Relaxed point defects in VFe3B4 (P21/m)

Each is one defect in a periodic cell, named by the atoms that it adds and removes. Nearby atoms may have rearranged, and its site needn't be the most stable one. Unless it was free, the lattice is the bulk crystal's, which may come from another functional.

Cu in place of one V atom (B48CuFe36V11, net moment 76.6 μB), relaxed in r2SCAN:
96
Lattice="2.9713 2.9323 -7.7378 0 -8.7968 0 -11.8466 5.8646 0.014" pbc="T T T"
B -0.02 -3.665 -7.265
B -0.056 -0.734 -7.255
B -0.057 2.2 -7.256
B -5.86 -0.732 -7.209
B -2.95 -0.736 -7.224
B -8.876 2.199 -7.248
B -5.858 2.199 -7.207
B -2.949 2.202 -7.225
B -8.846 5.123 -7.22
B -5.86 5.13 -7.21
B -2.957 5.132 -7.22
B -8.847 8.073 -7.221
V 1.457 -5.132 -6.611
Fe -4.411 -2.198 -6.594
Fe -1.504 -2.203 -6.613
V 1.458 -2.2 -6.61
Fe -7.362 0.739 -6.591
Fe -4.402 0.734 -6.597
Fe -1.506 0.732 -6.607
Cu 1.443 0.733 -6.59
Fe -7.362 3.658 -6.592
Fe -4.407 3.664 -6.595
Fe -1.503 3.671 -6.612
Fe -7.351 6.597 -6.589
Fe -2.978 -3.664 -5.003
Fe -0.016 -3.664 -4.997
Fe -0.041 -0.753 -5.008
V -8.835 -0.736 -4.977
Fe -5.883 -0.729 -4.988
Fe -2.986 -0.734 -4.999
V -8.851 2.201 -4.974
Fe -5.89 2.199 -4.987
Fe -2.985 2.199 -5
Fe -0.04 2.219 -5.009
V -8.836 5.134 -4.975
Fe -5.883 5.129 -4.988
B -1.523 -5.131 -4.391
B 1.477 -5.134 -4.35
B -4.437 -2.2 -4.378
B -1.523 -2.198 -4.39
B -4.437 0.734 -4.375
B -1.526 0.732 -4.393
B -4.436 3.665 -4.379
B -7.36 -2.2 -4.332
B 1.476 -2.197 -4.346
B -7.366 0.732 -4.328
B 1.489 0.732 -4.342
B -7.366 3.666 -4.329
B -4.432 -3.666 -3.352
B -1.512 -3.663 -3.397
B -10.365 -0.74 -3.385
B -1.511 -0.734 -3.399
B -10.361 2.199 -3.371
B -4.433 2.199 -3.351
B -1.51 2.198 -3.402
B -10.367 5.139 -3.383
B -7.352 -0.734 -3.343
B -4.434 -0.733 -3.35
B -7.352 2.199 -3.336
B -7.353 5.132 -3.343
V -0.035 -5.132 -2.75
V -0.033 0.733 -2.756
Fe -2.984 -5.129 -2.739
Fe -8.854 -2.199 -2.712
Fe -5.889 -2.2 -2.732
Fe -2.99 -2.201 -2.738
V -0.04 -2.199 -2.743
Fe -8.865 0.728 -2.729
Fe -5.893 0.733 -2.729
Fe -2.986 0.731 -2.737
Fe -8.861 3.669 -2.729
Fe -5.89 3.665 -2.73
Fe -1.505 -6.597 -1.132
Fe -7.376 -3.666 -1.123
Fe -4.464 -3.671 -1.13
Fe -1.505 -3.649 -1.103
V -10.327 -0.733 -1.108
Fe -7.375 -0.733 -1.122
Fe -4.464 -0.728 -1.13
Fe -1.505 -0.748 -1.106
V -10.338 2.198 -1.095
Fe -7.374 2.2 -1.12
Fe -4.465 2.199 -1.133
V -10.338 5.133 -1.097
B -0.004 -8.068 -0.477
B -5.927 -5.132 -0.508
B -3.003 -5.129 -0.517
B -0.005 -5.128 -0.477
B -8.849 -2.199 -0.456
B -5.922 -2.2 -0.511
B -3.018 -2.199 -0.524
B 0.016 -2.199 -0.492
B -8.848 0.733 -0.461
B -5.926 0.734 -0.509
B -3.003 0.732 -0.519
B -8.851 3.665 -0.463

Cu in place of one Fe atom (B48CuFe35V12, net moment 75.6 μB), relaxed in r2SCAN:
96
Lattice="2.9713 2.9323 -7.7378 0 -8.7968 0 -11.8466 5.8646 0.014" pbc="T T T"
B -0.028 -3.664 -7.271
B -0.03 -0.733 -7.272
B -8.901 2.207 -7.255
B -0.03 2.198 -7.272
B -8.9 8.056 -7.256
B -5.834 -0.744 -7.202
B -2.948 -0.734 -7.219
B -5.835 2.21 -7.201
B -2.946 2.201 -7.222
B -8.878 5.131 -7.243
B -5.861 5.131 -7.201
B -2.942 5.131 -7.225
V 1.439 -5.132 -6.62
Fe -4.398 -2.209 -6.598
Fe -1.501 -2.201 -6.61
V 1.447 -2.196 -6.624
Cu -7.373 0.733 -6.558
Fe -4.388 0.735 -6.595
Fe -1.503 0.733 -6.608
V 1.447 0.73 -6.623
Fe -7.374 3.658 -6.587
Fe -4.397 3.674 -6.598
Fe -1.499 3.666 -6.61
Fe -7.374 6.604 -6.586
Fe -2.976 -3.666 -4.998
Fe -0.02 -3.663 -5.001
Fe -5.873 -0.757 -4.973
V -8.854 -0.742 -4.962
Fe -2.979 -0.735 -5
Fe -0.019 -0.731 -5.006
V -8.853 2.208 -4.962
Fe -5.874 2.223 -4.972
Fe -2.977 2.2 -5
Fe -0.019 2.197 -5.003
V -8.844 5.132 -4.968
Fe -5.887 5.131 -4.983
B -1.521 -5.132 -4.391
B -4.44 -2.199 -4.378
B -1.523 -2.198 -4.389
B -4.444 0.733 -4.389
B -1.526 0.733 -4.389
B -4.44 3.665 -4.378
B 1.48 -5.132 -4.349
B -7.363 -2.2 -4.327
B 1.483 -2.199 -4.349
B -7.367 0.733 -4.312
B 1.483 0.733 -4.346
B -7.365 3.666 -4.326
B -4.434 -3.665 -3.355
B -1.509 -3.665 -3.401
B -10.357 -0.735 -3.367
B -4.437 -0.732 -3.354
B -1.51 -0.734 -3.401
B -10.358 2.2 -3.371
B -4.436 2.198 -3.354
B -1.511 2.2 -3.4
B -10.359 5.133 -3.368
B -7.345 -0.733 -3.341
B -7.347 2.199 -3.339
B -7.348 5.131 -3.337
V -0.035 -5.133 -2.751
V -0.034 -2.198 -2.751
V -0.038 0.732 -2.757
Fe -2.987 -5.13 -2.741
Fe -8.852 -2.199 -2.714
Fe -5.891 -2.202 -2.723
Fe -2.988 -2.2 -2.74
Fe -8.857 0.733 -2.713
Fe -5.894 0.733 -2.728
Fe -2.99 0.732 -2.743
Fe -8.858 3.665 -2.715
Fe -5.892 3.669 -2.722
Fe -1.517 -6.597 -1.143
Fe -7.369 -3.666 -1.12
Fe -4.467 -3.665 -1.136
Fe -1.509 -3.665 -1.141
V -10.326 -0.738 -1.089
Fe -7.37 -0.733 -1.121
Fe -4.467 -0.734 -1.135
Fe -1.517 -0.732 -1.142
V -10.328 2.199 -1.097
Fe -7.373 2.2 -1.121
Fe -4.465 2.2 -1.136
V -10.326 5.136 -1.088
B -0.018 -8.064 -0.486
B -5.923 -5.131 -0.509
B -3.013 -5.131 -0.523
B -0.008 -5.13 -0.482
B -5.924 -2.199 -0.509
B -3.014 -2.2 -0.522
B -0.008 -2.201 -0.481
B -8.849 0.736 -0.451
B -5.922 0.733 -0.511
B -3.013 0.733 -0.523
B -8.849 3.663 -0.451
B -8.844 -2.199 -0.435

Cu in place of one B atom (B47CuFe36V12, net moment 78.3 μB), relaxed in r2SCAN:
96
Lattice="2.9713 2.9323 -7.7378 0 -8.7968 0 -11.8466 5.8646 0.014" pbc="T T T"
B -0.007 -3.662 -7.27
B -0.018 -0.734 -7.271
B -0.02 2.196 -7.263
B -5.873 -0.734 -7.216
B -2.941 -0.738 -7.24
B -8.871 2.197 -7.242
B -5.871 2.2 -7.216
B -2.941 2.2 -7.23
B -8.879 5.132 -7.246
B -5.876 5.131 -7.201
B -2.947 5.136 -7.209
B -8.873 8.065 -7.241
Fe -4.389 0.733 -6.745
V 1.46 -5.133 -6.619
Fe -4.408 -2.197 -6.596
Fe -1.483 -2.21 -6.619
V 1.458 -2.198 -6.618
Fe -7.367 0.734 -6.587
Fe -1.502 0.727 -6.603
V 1.453 0.733 -6.616
Fe -7.388 3.675 -6.597
Fe -4.411 3.664 -6.592
Fe -1.482 3.681 -6.611
Fe -7.39 6.587 -6.596
Fe -2.969 -3.665 -4.995
Fe -0.004 -3.665 -5.007
Fe -5.978 -0.876 -5.028
Fe -2.893 -0.861 -5.05
V -8.846 -0.73 -4.968
Fe -0.016 -0.734 -5.002
V -8.845 2.196 -4.97
Fe -0.014 2.201 -5.001
Fe -5.979 2.341 -5.025
Fe -2.893 2.327 -5.047
V -8.861 5.132 -4.977
Fe -5.896 5.131 -4.982
Cu -4.446 0.732 -4.468
B -1.493 -5.111 -4.379
B 1.484 -5.133 -4.35
B -4.438 -2.197 -4.366
B -1.494 -2.22 -4.38
B -1.557 0.733 -4.393
B 1.474 0.735 -4.35
B -4.438 3.664 -4.365
B -7.397 -2.219 -4.311
B 1.479 -2.2 -4.349
B -7.335 0.734 -4.33
B -7.398 3.684 -4.31
B -4.434 -3.665 -3.357
B -1.492 -3.665 -3.387
B -10.358 -0.734 -3.373
B -1.504 -0.738 -3.403
B -10.355 2.198 -3.374
B -1.503 2.204 -3.403
B -10.36 5.134 -3.373
B -7.357 -0.734 -3.338
B -7.359 2.202 -3.333
B -7.373 5.131 -3.326
B -4.439 -0.806 -3.247
B -4.437 2.273 -3.248
V -0.038 0.733 -2.756
Fe -2.97 -5.114 -2.729
V -0.022 -5.131 -2.745
Fe -8.871 -2.2 -2.718
Fe -5.908 -2.217 -2.716
Fe -2.97 -2.217 -2.727
V -0.023 -2.199 -2.744
Fe -8.858 0.734 -2.724
Fe -2.933 0.735 -2.661
Fe -8.87 3.665 -2.715
Fe -5.909 3.684 -2.712
Fe -5.951 0.737 -2.644
Fe -1.498 -6.598 -1.134
Fe -7.383 -3.683 -1.127
Fe -4.459 -3.669 -1.133
Fe -1.496 -3.663 -1.129
V -10.336 -0.729 -1.106
Fe -7.38 -0.718 -1.131
Fe -4.462 -0.73 -1.118
Fe -1.503 -0.734 -1.132
V -10.334 2.199 -1.108
Fe -7.38 2.201 -1.106
Fe -4.465 2.198 -1.115
V -10.339 5.128 -1.106
B -0.001 -8.064 -0.481
B -5.922 -5.135 -0.51
B -2.998 -5.132 -0.525
B -0.007 -5.133 -0.48
B -8.868 -2.2 -0.471
B -5.909 -2.201 -0.533
B -3.007 -2.199 -0.517
B -0.009 -2.198 -0.479
B -8.861 0.737 -0.457
B -5.919 0.738 -0.485
B -3.005 0.733 -0.504
B -8.863 3.662 -0.456
